Relaxed structures: P-3m1 Pd3P2S8(0001) on Pnma SrZnO2(001)

1 cell of Pd3P2S8(0001) on 2 of SrZnO2(001), with [2-1-10] along [010]; the film is strained by −2.6% and −2.9% in the plane and +2.2% along its normal. The learned potential PET-MAD placed the film on the substrate, for up to three pairs of terminations. DFT then relaxed up to 6 Å on each side of the interface, with the rest of the substrate held and the rest of the film rigid, and the same atoms of each slab alone.

The interface (32 O, 6 P, 9 Pd, 24 S, 16 Sr and 16 Zn atoms), relaxed in r2SCAN+rVV10:
103
Lattice="-6.6658 0 0 -3.3329 -5.7911 0 0 0 60.48" pbc="T T F"
O -4.166 -1.383 7.103
O -0.833 -1.383 7.103
Zn -5.832 -1.854 7.801
Zn -2.499 -1.854 7.801
Sr -7.499 -4.907 8.056
Sr -4.166 -4.907 8.056
O -5.834 -3.349 9.102
O -2.501 -3.349 9.102
O -5.834 -0.368 9.426
O -2.501 -0.368 9.426
Sr -7.499 -1.889 10.54
Sr -4.166 -1.889 10.54
Zn -9.165 -4.686 10.664
Zn -5.832 -4.686 10.664
O -7.498 -4.298 11.64
O -4.165 -4.298 11.64
O -5.833 -1.505 12.527
O -2.5 -1.505 12.527
Zn -4.166 -1.185 13.544
Zn -0.833 -1.185 13.544
Sr -5.833 -4.008 13.559
Sr -2.5 -4.008 13.559
O -7.499 -5.501 14.814
O -4.166 -5.501 14.814
O -7.499 -2.606 14.986
O -4.166 -2.606 14.986
Sr -5.833 -1.112 16.241
Sr -2.5 -1.112 16.241
Zn -7.499 -4.08 16.256
Zn -4.166 -4.08 16.256
O -9.165 -4.4 17.273
O -5.833 -4.4 17.273
O -4.166 -1.391 18.186
O -0.833 -1.391 18.186
Sr -7.499 -4.679 19.218
Sr -4.166 -4.679 19.218
Zn -5.833 -1.711 19.203
Zn -2.5 -1.711 19.203
O -5.833 -3.185 20.473
O -2.5 -3.185 20.473
O -5.833 -0.29 20.645
O -2.5 -0.29 20.645
Zn -9.165 -4.606 21.915
Zn -5.833 -4.606 21.915
Sr -7.499 -1.783 21.9
Sr -4.166 -1.783 21.9
O -7.499 -4.286 22.932
O -4.166 -4.286 22.932
O -5.83 -1.499 23.823
O -2.5 -1.5 23.823
Zn -4.165 -1.088 24.791
Zn -0.832 -1.089 24.789
Sr -5.83 -3.889 24.903
Sr -2.5 -3.889 24.904
O -7.497 -5.403 26.025
O -4.165 -5.408 26.028
O -7.496 -2.435 26.352
O -4.166 -2.437 26.362
Sr -5.831 -0.872 27.395
Sr -2.497 -0.88 27.399
Zn -7.495 -3.939 27.645
Zn -4.167 -3.94 27.662
O -9.162 -4.415 28.353
O -5.833 -4.426 28.357
S -7.479 -1.892 29.878
P -7.47 -1.612 31.768
S -5.882 -0.658 32.774
S -2.388 -0.656 32.778
S -7.466 -3.409 32.853
Pd -4.133 -5.422 34.188
Pd -5.794 -2.52 34.221
Pd -2.472 -2.52 34.223
S -5.709 -4.406 35.6
S -2.558 -4.406 35.602
S -4.133 -1.654 35.629
P -4.134 -3.491 36.681
S -7.463 -1.564 37.253
S -4.136 -3.496 38.588
P -7.465 -1.562 39.16
S -7.466 -3.39 40.222
S -5.881 -0.653 40.226
S -2.379 -0.646 40.226
Pd -4.136 -5.424 41.63
Pd -5.796 -2.525 41.629
Pd -2.463 -2.531 41.63
S -5.72 -4.395 43.032
S -2.561 -4.416 43.035
S -4.119 -1.664 43.037
P -4.134 -3.491 44.103
S -7.463 -1.564 44.676
S -4.136 -3.496 46.011
P -7.465 -1.562 46.583
S -7.466 -3.395 47.642
S -2.382 -0.648 47.649
S -5.882 -0.647 47.652
Pd -4.135 -5.426 49.042
Pd -5.803 -2.531 49.04
Pd -2.467 -2.53 49.038
S -5.715 -4.408 50.437
S -2.555 -4.406 50.437
S -4.134 -1.665 50.435
P -4.135 -3.492 51.515
S -4.14 -3.49 53.413

The strained slab of P-3m1 Pd3P2S8(0001) alone (6 P, 9 Pd and 24 S atoms), relaxed in r2SCAN+rVV10:
39
Lattice="-6.6658 0 0 -3.3329 -5.7911 0 0 0 38.4" pbc="T T F"
S -7.463 -1.539 7.408
P -7.462 -1.542 9.299
S -7.461 -3.367 10.38
S -5.884 -0.632 10.385
S -2.373 -0.631 10.386
Pd -4.128 -5.408 11.786
Pd -5.798 -2.507 11.786
Pd -2.458 -2.506 11.786
S -5.711 -4.388 13.182
S -2.545 -4.388 13.182
S -4.128 -1.645 13.188
P -4.128 -3.476 14.249
S -7.458 -1.548 14.821
S -4.131 -3.48 16.157
P -7.459 -1.547 16.729
S -7.46 -3.375 17.791
S -5.875 -0.638 17.795
S -2.373 -0.631 17.795
Pd -4.131 -5.409 19.199
Pd -5.79 -2.509 19.198
Pd -2.457 -2.516 19.198
S -5.714 -4.38 20.601
S -2.555 -4.4 20.604
S -4.113 -1.648 20.605
P -4.128 -3.476 21.672
S -7.458 -1.548 22.244
S -4.131 -3.48 23.58
P -7.459 -1.547 24.152
S -7.46 -3.38 25.211
S -5.876 -0.632 25.221
S -2.377 -0.632 25.218
Pd -4.129 -5.41 26.611
Pd -5.797 -2.515 26.608
Pd -2.461 -2.515 26.606
S -5.709 -4.393 28.005
S -2.55 -4.391 28.006
S -4.128 -1.65 28.004
P -4.129 -3.476 29.084
S -4.134 -3.475 30.982
